Relaxed surfaces of Fe3CoGa (R-3m)

Miller indices refer to the conventional cell with roughly a = 4.1 Å, c = 24.9 Å. A slab's termination, or an adsorbate's site, needn't be the most stable one. Unless it was free, the lattice is the bulk crystal's, which may come from another functional.

A (10-14) slab (8 Co, 24 Fe and 8 Ga atoms, net moment 77.1 μB), relaxed in r2SCAN with the first 16 atoms held:
40
Lattice="4.0528 0 0 0 9.5341 0 0 0 25.7797" pbc="T T F"
Co 0 3.019 10.74
Fe 0 7.822 10.72
Ga 2.026 4.273 11.377
Fe 2.026 9.015 11.391
Ga 0 0.895 11.937
Fe 0 5.687 11.923
Co 2.026 2.149 12.573
Fe 2.026 6.88 12.594
Fe 0 3.446 13.186
Fe 0 8.213 13.186
Fe 2.026 0.011 13.778
Co 2.026 4.742 13.798
Fe 0 1.204 14.449
Ga 0 5.996 14.435
Ga 2.026 2.618 14.995
Fe 2.026 7.41 14.981
Fe 0 4.893 7.205
Fe 0 0.091 7.267
Fe 2.026 6.172 7.71
Co 2.026 1.326 7.847
Ga 0 2.569 8.243
Fe 0 7.253 8.341
Fe 2.026 3.93 8.666
Ga 2.026 8.651 8.789
Co 0 0.421 9.525
Fe 0 5.127 9.556
Fe 2.026 6.493 10.137
Fe 2.026 1.724 10.18
Co 0 3.856 15.638
Fe 0 8.585 15.659
Fe 2.026 5.19 16.147
Fe 2.026 0.396 16.221
Fe 0 1.776 16.892
Co 0 6.423 16.947
Fe 2.026 3.059 17.488
Ga 2.026 7.742 17.51
Fe 0 9.078 18.028
Ga 0 4.194 18.192
Fe 2.026 0.863 18.511
Co 2.026 5.504 18.465

A (0 1 -1 11) slab (12 Co, 36 Fe and 12 Ga atoms, net moment 116.6 μB), relaxed in r2SCAN with the first 23 atoms held:
60
Lattice="4.0528 0 0 2.0264 15.3173 0 0 0 25.7162" pbc="T T F"
Co 2.026 0.612 10.718
Fe 4.053 4.892 10.877
Fe 2.026 9.17 11.033
Fe 4.053 13.514 11.291
Fe 4.053 2.541 11.549
Fe 2.026 6.819 11.705
Co 4.053 11.098 11.863
Ga 4.053 0.052 12.008
Fe 2.026 4.381 12.243
Ga 4.053 8.71 12.477
Co 2.026 12.981 12.622
Fe 2.026 1.943 12.78
Fe 4.053 6.221 12.936
Fe 2.026 10.565 13.194
Fe 4.053 14.909 13.452
Fe 4.053 3.87 13.608
Co 2.026 8.15 13.767
Ga 4.053 12.42 13.911
Fe 4.053 1.432 14.146
Ga 2.026 5.761 14.38
Co 4.053 10.032 14.525
Fe 2.026 14.311 14.684
Fe 2.026 3.272 14.839
Fe 4.053 10.91 7.202
Fe 2.026 4.125 7.655
Fe 4.053 8.563 7.723
Fe 2.026 12.766 7.987
Co 2.026 1.764 8.11
Ga 4.053 5.943 8.181
Fe 2.026 10.235 8.383
Ga 4.053 14.643 8.57
Co 4.053 3.532 8.755
Fe 2.026 7.818 8.967
Fe 4.053 12.2 9.14
Fe 4.053 1.133 9.385
Fe 2.026 5.476 9.623
Fe 4.053 9.802 9.807
Co 2.026 14.045 9.953
Ga 2.026 3.017 10.147
Fe 4.053 7.341 10.319
Ga 2.026 11.641 10.56
Fe 4.053 7.621 15.114
Fe 2.026 11.971 15.359
Fe 2.026 0.915 15.528
Co 4.053 5.209 15.664
Ga 2.026 9.491 15.834
Fe 4.053 13.783 16.04
Ga 4.053 2.787 16.21
Co 2.026 7.129 16.482
Fe 4.053 11.29 16.569
Fe 4.053 0.404 16.877
Fe 2.026 4.674 16.939
Fe 4.053 8.892 17.355
Fe 2.026 13.335 17.396
Co 2.026 2.241 17.618
Ga 4.053 6.397 17.78
Fe 2.026 10.909 17.953
Co 4.053 3.937 18.239
Ga 4.053 15.106 18.181
Fe 4.053 12.489 18.571

A (10-11) slab (12 Co, 36 Fe and 12 Ga atoms, net moment 116.3 μB), relaxed in r2SCAN with the first 22 atoms held:
60
Lattice="8.1056 0 0 -2.0264 8.3886 0 0 0 24.5666" pbc="T T F"
Co 2.026 0.984 10.546
Co 6.079 0.984 10.546
Ga 0 6.959 10.886
Ga 4.053 6.959 10.886
Fe 0 4.439 11.24
Fe 4.053 4.439 11.24
Ga 0 1.919 11.595
Ga 4.053 1.919 11.595
Co 2.026 7.894 11.935
Co 6.079 7.894 11.935
Fe 2.026 5.464 12.278
Fe 6.079 5.464 12.278
Fe 2.026 3.037 12.619
Fe 6.079 3.037 12.619
Fe 2.026 0.49 12.978
Fe 6.079 0.49 12.978
Fe 0 6.331 13.337
Fe 4.053 6.331 13.337
Fe 0 3.903 13.679
Fe 4.053 3.903 13.679
Co 0 1.474 14.021
Co 4.053 1.474 14.021
Co 4.054 0.406 7.34
Ga 2.031 6.345 7.442
Ga 6.079 6.518 7.534
Fe 2.022 3.88 7.918
Fe 6.085 3.904 7.9
Ga 1.887 1.373 8.045
Ga 6.215 1.379 8.048
Co 0.056 7.423 8.451
Co 4 7.419 8.456
Fe -0.001 5.028 8.775
Fe 4.054 5.013 8.774
Fe 4.052 2.528 8.929
Fe -0.001 2.614 9.028
Fe 0 0.01 9.419
Fe 2.027 8.353 9.601
Fe 2.03 5.8 9.89
Fe 6.076 5.823 9.883
Fe 2.034 3.377 10.231
Fe 6.071 3.387 10.213
Ga 2.014 7.44 14.334
Ga 6.089 7.427 14.327
Fe 2.03 4.944 14.713
Fe 6.075 4.912 14.699
Ga 2.026 2.435 15.009
Ga 6.08 2.384 15.19
Co 4.057 8.31 15.464
Co -0.01 8.365 15.548
Fe -0.003 5.962 15.762
Fe 4.052 5.955 15.785
Fe 0.015 3.527 16.103
Fe 4.04 3.505 16.105
Fe 0.003 1.024 16.291
Fe 4.048 0.994 16.291
Fe 2.031 6.928 16.853
Fe 6.072 6.978 16.854
Fe 2.038 4.417 17.026
Fe 6.076 4.559 17.017
Co 2.027 1.983 17.368
